Relaxed structures: K2CdGeSe4

In K2CdGeSe4, every K atom was replaced by Li, Na or Rb. Each began in the structure of K2CdGeSe4, and the atoms and the lattice relaxed within its symmetry.

K2CdGeSe4 (I-42m), relaxed in r2SCAN (our DFT code):
{"group": "I-42m", "cell": {"a": 8.056, "c": 6.848}, "sites": [["Cd", "2a", 0, 0, 0], ["Ge", "2b", 0, 0, 0.5], ["K", "4c", 0, 0.5, 0], ["Se", "8i", 0.164, 0.164, 0.7165]]}

K2CdGeSe4 (I-42m), relaxed in optB88-vdW (VASP):
{"group": "I-42m", "cell": {"a": 8.003, "c": 6.897}, "sites": [["Cd", "2a", 0, 0, 0], ["Ge", "2b", 0, 0, 0.5], ["K", "4c", 0, 0.5, 0], ["Se", "8i", 0.1686, 0.1686, 0.7189]]}

K2CdGeSe4 (I-42m), relaxed in r2SCAN+D3(BJ) (our DFT code):
{"group": "I-42m", "cell": {"a": 7.95, "c": 6.799}, "sites": [["Cd", "2a", 0, 0, 0], ["Ge", "2b", 0, 0, 0.5], ["K", "4c", 0, 0.5, 0], ["Se", "8i", 0.1663, 0.1663, 0.717]]}

Li2CdGeSe4 (I-42m), unstable to distortion according to a learned potential, relaxed in r2SCAN (our DFT code):
{"group": "I-42m", "cell": {"a": 7.34, "c": 6.712}, "sites": [["Cd", "2a", 0, 0, 0], ["Ge", "2b", 0, 0, 0.5], ["Li", "4c", 0, 0.5, 0], ["Se", "8i", 0.1825, 0.1825, 0.7106]]}

Li2CdGeSe4 (I-42m), unstable to distortion according to a learned potential, relaxed in PBEsol (our DFT code):
{"group": "I-42m", "cell": {"a": 7.216, "c": 6.605}, "sites": [["Cd", "2a", 0, 0, 0], ["Ge", "2b", 0, 0, 0.5], ["Li", "4c", 0, 0.5, 0], ["Se", "8i", 0.187, 0.187, 0.7136]]}

Li2CdGeSe4 (I-42m), unstable to distortion according to a learned potential, relaxed in optB88-vdW (VASP):
{"group": "I-42m", "cell": {"a": 7.324, "c": 6.75}, "sites": [["Cd", "2a", 0, 0, 0], ["Ge", "2b", 0, 0, 0.5], ["Li", "4c", 0, 0.5, 0], ["Se", "8i", 0.187, 0.187, 0.7122]]}

Na2CdGeSe4 (I-42m), relaxed in optB88-vdW (VASP):
{"group": "I-42m", "cell": {"a": 7.586, "c": 6.796}, "sites": [["Cd", "2a", 0, 0, 0], ["Ge", "2b", 0, 0, 0.5], ["Na", "4c", 0, 0.5, 0], ["Se", "8i", 0.1796, 0.1796, 0.7159]]}

Rb2CdGeSe4 (I-42m), relaxed in PBEsol (our DFT code):
{"group": "I-42m", "cell": {"a": 8.188, "c": 6.85}, "sites": [["Cd", "2a", 0, 0, 0], ["Ge", "2b", 0, 0, 0.5], ["Rb", "4c", 0, 0.5, 0], ["Se", "8i", 0.1607, 0.1607, 0.7192]]}

Rb2CdGeSe4 (I-42m), relaxed in optB88-vdW (VASP):
{"group": "I-42m", "cell": {"a": 8.254, "c": 6.966}, "sites": [["Cd", "2a", 0, 0, 0], ["Ge", "2b", 0, 0, 0.5], ["Rb", "4c", 0, 0.5, 0], ["Se", "8i", 0.1625, 0.1625, 0.7193]]}

Rb2CdGeSe4 (I-42m), relaxed in r2SCAN+D3(BJ) (our DFT code):
{"group": "I-42m", "cell": {"a": 8.217, "c": 6.866}, "sites": [["Cd", "2a", 0, 0, 0], ["Ge", "2b", 0, 0, 0.5], ["Rb", "4c", 0, 0.5, 0], ["Se", "8i", 0.16, 0.16, 0.7175]]}

Rb2CdGeSe4 (I-42m), held on the lattice of K2CdGeSe4, relaxed in r2SCAN (our DFT code):
{"group": "I-42m", "cell": {"a": 8.057, "c": 6.849}, "sites": [["Cd", "2a", 0, 0, 0], ["Ge", "2b", 0, 0, 0.5], ["Rb", "4c", 0, 0.5, 0], ["Se", "8i", 0.1626, 0.1626, 0.7181]]}

Rb2CdGeSe4 (I-42m), held on the lattice of K2CdGeSe4, relaxed in PBEsol (our DFT code):
{"group": "I-42m", "cell": {"a": 7.943, "c": 6.78}, "sites": [["Cd", "2a", 0, 0, 0], ["Ge", "2b", 0, 0, 0.5], ["Rb", "4c", 0, 0.5, 0], ["Se", "8i", 0.1655, 0.1655, 0.7205]]}

Rb2CdGeSe4 (I-42m), held on the lattice of K2CdGeSe4, relaxed in optB88-vdW (VASP):
{"group": "I-42m", "cell": {"a": 8.004, "c": 6.897}, "sites": [["Cd", "2a", 0, 0, 0], ["Ge", "2b", 0, 0, 0.5], ["Rb", "4c", 0, 0.5, 0], ["Se", "8i", 0.1671, 0.1671, 0.7207]]}
